Relaxed structures: Pm-3m LaB6(111) on P-62m Pd2Si(0001)

4 cells of LaB6(111) on 3 of Pd2Si(0001), with [1-10] along [1-100]; the film is strained by −4.5% and −4.5% in the plane and +4.1% along its normal. The learned potential PET-MAD placed the film on the substrate, for up to three pairs of terminations. DFT then relaxed up to 6 Å on each side of the interface, with the rest of the substrate held and the rest of the film rigid, and the same atoms of each slab alone.

The interface (120 B, 20 La, 72 Pd and 36 Si atoms), relaxed in r2SCAN+rVV10:
248
Lattice="0 11.1988 0 -9.6984 -5.5994 0 0 0 38.4" pbc="T T F"
Si -6.466 0.002 6.736
Si 0 0.002 6.736
Si -3.233 5.601 6.736
Pd -7.697 -2.128 6.864
Pd -4.004 0 6.862
Pd -7.698 2.133 6.863
Pd -1.232 2.133 6.863
Pd -4.464 3.471 6.864
Pd -7.237 5.6 6.862
Pd -0.771 5.6 6.862
Pd -4.465 7.732 6.863
Pd -1.231 9.07 6.864
Si -6.466 -3.731 8.32
Si -3.232 -1.864 8.324
Si -3.234 1.868 8.32
Si -6.465 3.735 8.324
Si 0 3.735 8.324
Si -0.001 7.467 8.32
Pd -8.834 -4.1 8.512
Pd -5.6 -1.497 8.512
Pd -8.194 0.002 8.514
Pd -1.729 0.002 8.514
Pd -5.601 1.499 8.512
Pd -8.833 4.103 8.512
Pd -2.368 4.103 8.512
Pd -4.961 5.601 8.514
Pd -2.368 7.099 8.512
Pd -7.744 -2.21 10.242
Si -6.465 0 10.228
Pd -3.911 0 10.242
Si 0 0 10.228
Pd -7.745 2.211 10.243
Pd -1.28 2.211 10.243
Pd -4.511 3.389 10.242
Pd -7.144 5.6 10.242
Si -3.232 5.599 10.228
Pd -0.679 5.6 10.242
Pd -4.512 7.81 10.243
Pd -1.278 8.988 10.242
Pd -8.842 -4.116 11.951
Si -6.466 -3.733 11.951
Si -3.233 -1.866 11.951
Pd -5.609 -1.483 11.951
Pd -8.178 0 11.951
Pd -1.712 0 11.951
Pd -5.609 1.483 11.951
Si -3.233 1.867 11.951
Si -6.466 3.733 11.951
Si 0 3.733 11.951
Pd -8.842 4.116 11.951
Pd -2.377 4.116 11.951
Pd -4.945 5.599 11.951
Pd -2.377 7.082 11.951
Si 0 7.466 11.951
Pd -7.737 -2.203 13.697
Si -6.466 0 13.697
Pd -3.922 0 13.697
Si 0 0 13.697
Pd -7.737 2.203 13.697
Pd -1.272 2.203 13.697
Pd -4.505 3.396 13.697
Pd -7.155 5.599 13.697
Si -3.233 5.599 13.697
Pd -0.689 5.599 13.697
Pd -4.505 7.802 13.697
Pd -1.272 8.996 13.697
Pd -8.843 -4.117 15.409
Si -6.467 -3.728 15.372
Si -9.694 -1.865 15.372
Si -3.24 -1.861 15.366
Pd -1.716 -0.002 15.408
Si -9.69 1.864 15.366
Si -3.235 1.862 15.369
Si -6.469 3.73 15.369
Pd -8.842 4.113 15.408
Pd -2.375 4.114 15.422
Pd -4.948 5.6 15.422
Pd -2.376 7.084 15.415
Pd -5.618 -1.469 15.484
Pd -8.163 0 15.484
Pd -5.617 1.47 15.477
Pd -1.264 2.18 17.136
Pd -7.179 5.595 17.136
Si -3.233 5.601 17.132
Pd -1.261 9.015 17.135
Pd -7.76 -2.24 17.226
Si -6.465 0.003 17.239
Pd -3.879 0.012 17.233
Pd -7.75 2.247 17.234
Pd -4.502 3.402 17.182
Pd -0.7 5.617 17.176
Pd -4.486 7.802 17.175
Si -0.003 11.195 17.152
Si -3.173 1.908 18.775
Si -0.065 3.691 18.754
Si -6.461 3.805 18.775
Si -6.47 7.389 18.754
Si -0.057 7.518 18.76
Si -3.161 9.31 18.759
Pd -5.596 -1.509 18.916
Pd -8.208 -0.001 18.917
Pd -5.602 1.497 18.93
Pd -2.408 4.182 18.898
Pd -4.875 5.606 18.898
Pd -2.409 7.029 18.901
Pd -8.878 -4.178 18.967
Pd -1.636 0.008 18.974
Pd -8.875 4.187 18.974
B -1.071 1.863 20.674
B -2.595 2.781 20.678
B -1.105 3.641 20.677
B -5.996 4.744 20.678
B -7.553 5.607 20.673
B -5.995 6.464 20.676
B -1.099 7.575 20.673
B -2.592 8.437 20.672
B -1.067 9.352 20.677
B -5.985 -0.809 20.956
B -7.411 0.015 20.957
B -5.986 0.834 20.98
La -8.024 -2.694 21.414
La -3.347 0.013 21.414
La -8.018 2.709 21.414
La -3.231 5.606 21.512
B -5.322 -1.966 21.894
B -8.743 0.01 21.895
B -0.495 0.877 21.888
B -5.322 1.984 21.915
B -3.814 2.841 21.865
B -5.336 3.719 21.866
B -0.539 4.728 21.858
B -8.694 5.612 21.887
B -0.538 6.49 21.858
B -5.337 7.498 21.858
B -3.812 8.381 21.858
B -0.495 10.343 21.887
B -9.199 -4.727 23.335
B -5.825 -2.828 23.326
B -4.327 -1.958 23.327
B -9.236 -0.856 23.326
B -0.994 0.008 23.333
B -9.237 0.876 23.327
B -4.321 1.983 23.336
B -5.824 2.849 23.336
B -4.336 3.697 23.338
B -9.195 4.746 23.333
B -1.018 5.609 23.33
B -4.333 7.526 23.33
La -6.461 0.016 23.796
La -1.615 2.813 23.803
La -6.462 5.611 23.803
La -1.613 8.413 23.805
B -8.579 -3.652 24.407
B -7.076 -2.793 24.398
B -8.58 -1.921 24.399
B -3.733 -0.86 24.403
B -2.233 0.009 24.406
B -3.725 0.881 24.403
B -8.584 1.941 24.403
B -7.076 2.812 24.403
B -8.574 3.674 24.406
B -3.727 4.753 24.421
B -2.234 5.61 24.419
B -3.723 6.474 24.419
B -7.585 -3.653 25.837
B -9.072 -2.785 25.837
B -7.574 -1.926 25.829
B -2.736 -0.855 25.836
B -4.23 0.015 25.831
B -2.728 0.867 25.838
B -7.582 1.941 25.831
B -9.074 2.813 25.836
B -7.579 3.667 25.838
B -2.736 4.745 25.849
B -4.224 5.614 25.849
B -2.727 6.469 25.848
La -9.695 -5.589 26.385
La -4.846 -2.789 26.385
La -9.695 0.011 26.385
La -4.846 2.81 26.385
B -6.949 -0.858 26.907
B -5.47 0.02 26.907
B -6.969 0.863 26.907
B -2.1 1.942 26.907
B -0.62 2.82 26.907
B -2.119 3.663 26.907
B -6.949 4.742 26.907
B -5.47 5.62 26.907
B -6.969 6.463 26.907
B -2.1 7.541 26.907
B -0.62 8.419 26.907
B -2.119 9.262 26.907
B -5.965 -0.846 28.348
B -7.455 0.008 28.348
B -5.97 0.871 28.347
B -1.116 1.953 28.348
B -2.606 2.808 28.348
B -1.121 3.671 28.347
B -5.965 4.753 28.348
B -7.455 5.608 28.348
B -5.97 6.47 28.347
B -1.116 7.553 28.348
B -2.606 8.407 28.348
B -1.121 9.27 28.347
La -8.076 -2.789 28.9
La -3.227 0.01 28.9
La -8.076 2.81 28.9
La -3.227 5.61 28.9
B -5.337 -1.936 29.395
B -8.713 0.01 29.394
B -0.487 0.864 29.395
B -5.338 1.96 29.392
B -3.864 2.809 29.394
B -5.337 3.663 29.395
B -0.489 4.76 29.392
B -8.713 5.609 29.394
B -0.487 6.463 29.395
B -5.338 7.56 29.392
B -3.864 8.409 29.394
B -0.489 10.36 29.392
B -9.212 -4.751 30.868
B -5.816 -2.789 30.866
B -4.363 -1.951 30.868
B -9.21 -0.829 30.864
B -0.967 0.011 30.866
B -9.212 0.849 30.868
B -4.361 1.971 30.864
B -5.816 2.81 30.866
B -4.363 3.648 30.868
B -9.21 4.771 30.864
B -0.967 5.61 30.866
B -4.361 7.571 30.864
La -6.464 0.011 31.283
La -1.615 2.811 31.283
La -6.464 5.61 31.283
La -1.615 8.41 31.283
B -8.538 -3.582 31.728
B -7.163 -2.791 31.729
B -8.537 -1.996 31.725
B -3.689 -0.783 31.728
B -2.314 0.008 31.729
B -3.687 0.804 31.725
B -8.538 2.017 31.728
B -7.163 2.808 31.729
B -8.537 3.604 31.725
B -3.689 4.817 31.728
B -2.314 5.608 31.729
B -3.687 6.403 31.725

The strained slab of Pm-3m LaB6(111) alone (120 B and 20 La atoms), relaxed in r2SCAN+rVV10:
140
Lattice="0 11.1988 0 -9.6984 -5.5994 0 0 0 24" pbc="T T F"
B -6.002 -0.781 6.574
B -7.381 0.016 6.575
B -6.001 0.813 6.582
B -1.153 2.018 6.574
B -2.532 2.816 6.575
B -1.151 3.612 6.582
B -6.002 4.818 6.574
B -7.381 5.616 6.575
B -6.001 6.412 6.581
B -1.153 7.618 6.574
B -2.532 8.415 6.575
B -1.151 9.212 6.582
La -8.076 -2.781 7.082
La -3.227 0.018 7.082
La -8.076 2.818 7.082
La -3.227 5.618 7.082
B -5.337 -1.928 7.496
B -8.707 0.018 7.496
B -0.488 0.871 7.496
B -5.338 1.96 7.504
B -3.858 2.818 7.496
B -5.337 3.671 7.496
B -0.489 4.759 7.504
B -8.707 5.618 7.496
B -0.488 6.471 7.496
B -5.338 7.559 7.504
B -3.858 8.417 7.496
B -0.489 10.359 7.504
B -9.195 -4.716 8.951
B -5.84 -2.78 8.95
B -4.346 -1.916 8.951
B -9.191 -0.843 8.951
B -0.991 0.019 8.951
B -9.195 0.883 8.951
B -4.342 1.956 8.951
B -5.84 2.819 8.951
B -4.346 3.683 8.951
B -9.191 4.756 8.951
B -0.991 5.619 8.951
B -4.342 7.556 8.951
La -6.459 0.02 9.494
La -1.61 2.82 9.494
La -6.459 5.619 9.494
La -1.61 8.419 9.494
B -8.579 -3.647 10.033
B -7.075 -2.781 10.033
B -8.574 -1.912 10.033
B -3.729 -0.848 10.033
B -2.225 0.018 10.033
B -3.725 0.888 10.033
B -8.579 1.952 10.033
B -7.075 2.818 10.033
B -8.574 3.688 10.033
B -3.729 4.752 10.033
B -2.225 5.617 10.033
B -3.725 6.487 10.033
B -7.582 -3.647 11.463
B -9.073 -2.777 11.463
B -7.574 -1.921 11.463
B -2.732 -0.847 11.463
B -4.224 0.023 11.463
B -2.725 0.879 11.463
B -7.582 1.952 11.463
B -9.073 2.822 11.463
B -7.574 3.678 11.463
B -2.732 4.752 11.463
B -4.224 5.622 11.463
B -2.725 6.478 11.463
La -9.693 -5.58 12.011
La -4.844 -2.781 12.011
La -9.693 0.019 12.011
La -4.844 2.819 12.011
B -6.947 -0.849 12.533
B -5.467 0.029 12.534
B -6.966 0.872 12.533
B -2.097 1.95 12.533
B -0.618 2.828 12.534
B -2.117 3.671 12.533
B -6.947 4.75 12.533
B -5.467 5.628 12.534
B -6.966 6.471 12.533
B -2.097 7.55 12.533
B -0.618 8.428 12.534
B -2.117 9.271 12.533
B -5.963 -0.838 13.974
B -7.452 0.017 13.974
B -5.968 0.879 13.973
B -1.113 1.962 13.974
B -2.603 2.816 13.974
B -1.119 3.679 13.973
B -5.963 4.761 13.974
B -7.452 5.616 13.974
B -5.968 6.479 13.973
B -1.113 7.561 13.974
B -2.603 8.416 13.974
B -1.119 9.278 13.973
La -8.074 -2.781 14.526
La -3.224 0.019 14.526
La -8.074 2.818 14.526
La -3.224 5.618 14.526
B -5.334 -1.928 15.022
B -8.711 0.018 15.021
B -0.485 0.872 15.022
B -5.336 1.969 15.019
B -3.862 2.818 15.021
B -5.334 3.672 15.022
B -0.487 4.768 15.019
B -8.711 5.617 15.021
B -0.485 6.471 15.022
B -5.336 7.568 15.019
B -3.862 8.417 15.021
B -0.487 10.368 15.019
B -9.21 -4.742 16.494
B -5.814 -2.781 16.492
B -4.361 -1.943 16.494
B -9.207 -0.82 16.49
B -0.965 0.019 16.492
B -9.21 0.857 16.494
B -4.358 1.98 16.49
B -5.814 2.818 16.492
B -4.361 3.657 16.494
B -9.207 4.779 16.49
B -0.965 5.618 16.492
B -4.358 7.579 16.49
La -6.462 0.019 16.909
La -1.612 2.819 16.909
La -6.462 5.619 16.909
La -1.612 8.418 16.909
B -8.536 -3.574 17.354
B -7.161 -2.783 17.356
B -8.534 -1.987 17.351
B -3.687 -0.774 17.354
B -2.312 0.016 17.356
B -3.685 0.812 17.351
B -8.536 2.025 17.354
B -7.161 2.816 17.356
B -8.534 3.612 17.351
B -3.687 4.825 17.354
B -2.312 5.616 17.356
B -3.685 6.412 17.351

The interface (120 B, 20 La, 72 Pd and 36 Si atoms), relaxed in r2SCAN+rVV10:
248
Lattice="0 11.1988 0 -9.6984 -5.5994 0 0 0 38.4" pbc="T T F"
Pd -8.812 -4.056 6.788
Pd -5.575 -1.54 6.787
Pd -8.248 -0.004 6.788
Pd -1.782 -0.004 6.788
Pd -5.579 1.543 6.788
Pd -8.808 4.059 6.787
Pd -2.342 4.059 6.787
Pd -5.015 5.595 6.788
Pd -2.346 7.143 6.788
Si -6.467 -3.732 7.058
Si -3.235 -1.866 7.083
Si -3.234 1.868 7.058
Si -6.468 3.733 7.083
Si -0.002 3.733 7.083
Si -0.002 7.467 7.058
Si -6.466 0 8.411
Si 0 0 8.411
Si -3.233 5.599 8.411
Pd -7.717 -2.179 8.519
Pd -3.952 0.008 8.518
Pd -7.731 2.173 8.517
Pd -1.265 2.173 8.517
Pd -4.484 3.42 8.519
Pd -7.185 5.607 8.518
Pd -0.719 5.607 8.518
Pd -4.498 7.773 8.517
Pd -1.252 9.019 8.519
Pd -8.848 -4.12 10.235
Pd -5.611 -1.476 10.235
Pd -8.171 0 10.236
Pd -1.705 0 10.236
Pd -5.615 1.479 10.235
Pd -8.844 4.123 10.235
Pd -2.378 4.123 10.235
Pd -4.938 5.599 10.236
Pd -2.382 7.078 10.235
Si -6.467 -3.731 10.308
Si -9.697 -1.865 10.302
Si -3.232 -1.864 10.302
Si -3.234 1.868 10.308
Si -6.464 3.735 10.302
Si -0.001 7.467 10.308
Pd -7.737 -2.203 11.975
Si -6.466 0 11.975
Pd -3.922 0 11.975
Si 0 0 11.975
Pd -7.737 2.203 11.975
Pd -1.272 2.203 11.975
Pd -4.505 3.396 11.975
Pd -7.155 5.599 11.975
Si -3.233 5.599 11.975
Pd -0.689 5.599 11.975
Pd -4.505 7.802 11.975
Pd -1.272 8.996 11.975
Pd -8.842 -4.116 13.72
Si -6.466 -3.733 13.72
Si -3.233 -1.866 13.72
Pd -5.609 -1.483 13.72
Pd -8.178 0 13.72
Pd -1.712 0 13.72
Pd -5.609 1.483 13.72
Si -3.233 1.867 13.72
Si -6.466 3.733 13.72
Si 0 3.733 13.72
Pd -8.842 4.116 13.72
Pd -2.377 4.116 13.72
Pd -4.945 5.599 13.72
Pd -2.377 7.082 13.72
Si 0 7.466 13.72
Si -9.667 -5.569 15.445
Si -6.455 -0.042 15.443
Pd -3.89 0.004 15.424
Pd -1.287 2.229 15.428
Pd -4.518 3.365 15.425
Si -3.275 5.605 15.444
Pd -7.663 -2.26 15.472
Pd -7.747 2.18 15.463
Pd -0.701 5.612 15.453
Pd -7.147 5.684 15.473
Pd -4.586 7.762 15.474
Pd -1.242 8.994 15.454
Si -9.696 1.859 17.035
Si -3.232 1.86 17.104
Si -6.466 7.459 17.135
Pd -8.932 -4.039 17.236
Pd -5.492 -1.449 17.221
Pd -8.175 -0.106 17.176
Pd -1.656 0.013 17.152
Pd -5.619 1.425 17.154
Pd -2.419 4.149 17.151
Pd -8.764 4.161 17.179
Pd -4.968 5.474 17.231
Pd -2.453 7.123 17.17
Si -6.466 3.661 17.394
Si -0.064 3.758 17.376
Si -3.171 9.363 17.355
Pd -7.49 -2.281 18.892
Si -6.462 0.048 18.946
Pd -3.749 0.107 18.905
Pd -7.943 2.044 18.851
Pd -1.47 2.274 18.907
Pd -4.473 3.176 18.91
Si -3.178 5.578 18.944
Pd -7.207 5.839 18.892
Pd -0.714 5.843 18.853
Pd -4.683 7.629 18.887
Pd -1.04 8.877 18.859
Si -0.047 11.157 18.955
B -2.201 -0.097 20.716
B -6.946 1.008 20.702
B -5.45 1.938 20.725
B -6.914 2.708 20.725
B -2.061 3.729 20.727
B -0.656 4.606 20.717
B -2.112 5.488 20.702
B -2.136 9.445 20.724
B -0.647 10.264 20.703
B -6.933 -2.916 20.9
B -6.958 6.634 20.9
B -5.515 7.438 20.883
La -9.616 -3.756 21.448
La -4.905 -1.012 21.448
La -4.883 4.732 21.443
La -0.001 7.453 21.404
B -9.103 -0.939 21.822
B -2.735 0.993 21.838
B -4.233 1.847 21.84
B -2.744 2.719 21.841
B -7.585 3.764 21.828
B -2.716 8.332 21.826
B -7.6 -1.775 21.86
B -7.605 -0.037 21.852
B -9.113 4.614 21.855
B -7.61 5.487 21.864
B -2.689 6.581 21.851
B -4.194 7.445 21.852
B -8.593 -1.791 23.299
B -7.108 -0.905 23.304
B -8.612 -0.073 23.297
B -3.736 0.991 23.29
B -2.24 1.852 23.288
B -3.735 2.717 23.29
B -8.578 3.762 23.301
B -7.1 4.636 23.3
B -8.61 5.479 23.306
B -3.691 6.585 23.302
B -2.219 7.473 23.298
B -3.717 8.314 23.295
La -6.47 1.856 23.782
La -1.618 4.656 23.78
La -6.471 7.454 23.774
La -1.618 10.252 23.779
B -9.207 -4.622 24.371
B -9.2 -2.88 24.369
B -4.357 -1.814 24.365
B -5.86 -0.937 24.372
B -4.352 -0.081 24.37
B -9.217 0.987 24.382
B -1.003 1.855 24.369
B -9.196 2.708 24.385
B -4.356 3.786 24.369
B -5.852 4.657 24.368
B -4.341 5.521 24.373
B -0.999 7.463 24.383
B -8.702 -3.752 25.798
B -5.358 -1.807 25.798
B -3.856 -0.951 25.8
B -5.343 -0.08 25.803
B -0.509 0.996 25.802
B -8.706 1.846 25.812
B -0.496 2.719 25.802
B -5.354 3.794 25.801
B -3.855 4.647 25.803
B -5.345 5.523 25.799
B -0.507 6.595 25.813
B -0.496 8.319 25.812
La -8.086 -0.944 26.351
La -3.236 1.855 26.351
La -8.086 4.655 26.351
La -3.236 7.455 26.351
B -7.461 -3.756 26.872
B -5.981 -2.879 26.873
B -2.612 -0.956 26.872
B -1.132 -0.079 26.873
B -5.96 1 26.872
B -7.461 1.843 26.872
B -5.981 2.72 26.873
B -1.111 3.8 26.872
B -2.612 4.643 26.872
B -1.132 5.52 26.873
B -5.96 6.599 26.872
B -1.111 9.399 26.872
B -6.968 -2.887 28.312
B -2.119 -0.088 28.312
B -6.963 0.995 28.313
B -5.478 1.858 28.313
B -6.968 2.712 28.312
B -2.114 3.795 28.313
B -0.629 4.658 28.313
B -2.119 5.512 28.312
B -6.963 6.594 28.313
B -5.478 7.457 28.313
B -2.114 9.394 28.313
B -0.629 10.257 28.313
La -4.851 -0.942 28.865
La -0.002 1.858 28.865
La -4.851 4.657 28.865
La -0.002 7.457 28.865
B -7.596 -1.795 29.358
B -9.07 -0.942 29.361
B -7.594 -0.094 29.36
B -2.747 1.004 29.358
B -4.221 1.857 29.361
B -2.745 2.706 29.36
B -7.596 3.804 29.358
B -9.07 4.657 29.361
B -7.594 5.505 29.36
B -2.747 6.604 29.358
B -4.221 7.457 29.361
B -2.745 8.305 29.36
B -8.571 -1.784 30.831
B -7.116 -0.943 30.829
B -8.57 -0.107 30.833
B -3.722 1.015 30.831
B -2.267 1.856 30.829
B -3.721 2.693 30.833
B -8.571 3.815 30.831
B -7.116 4.656 30.829
B -8.57 5.492 30.833
B -3.722 6.615 30.831
B -2.267 7.456 30.829
B -3.721 8.292 30.833
La -6.47 1.854 31.248
La -1.621 4.654 31.248
La -6.47 7.454 31.248
La -1.621 10.254 31.248
B -9.245 -4.538 31.694
B -9.242 -2.952 31.695
B -4.396 -1.739 31.694
B -5.769 -0.944 31.69
B -4.393 -0.152 31.695
B -9.245 1.061 31.694
B -0.919 1.856 31.69
B -9.242 2.647 31.695
B -4.396 3.861 31.694
B -5.769 4.655 31.69
B -4.393 5.447 31.695
B -0.919 7.455 31.69
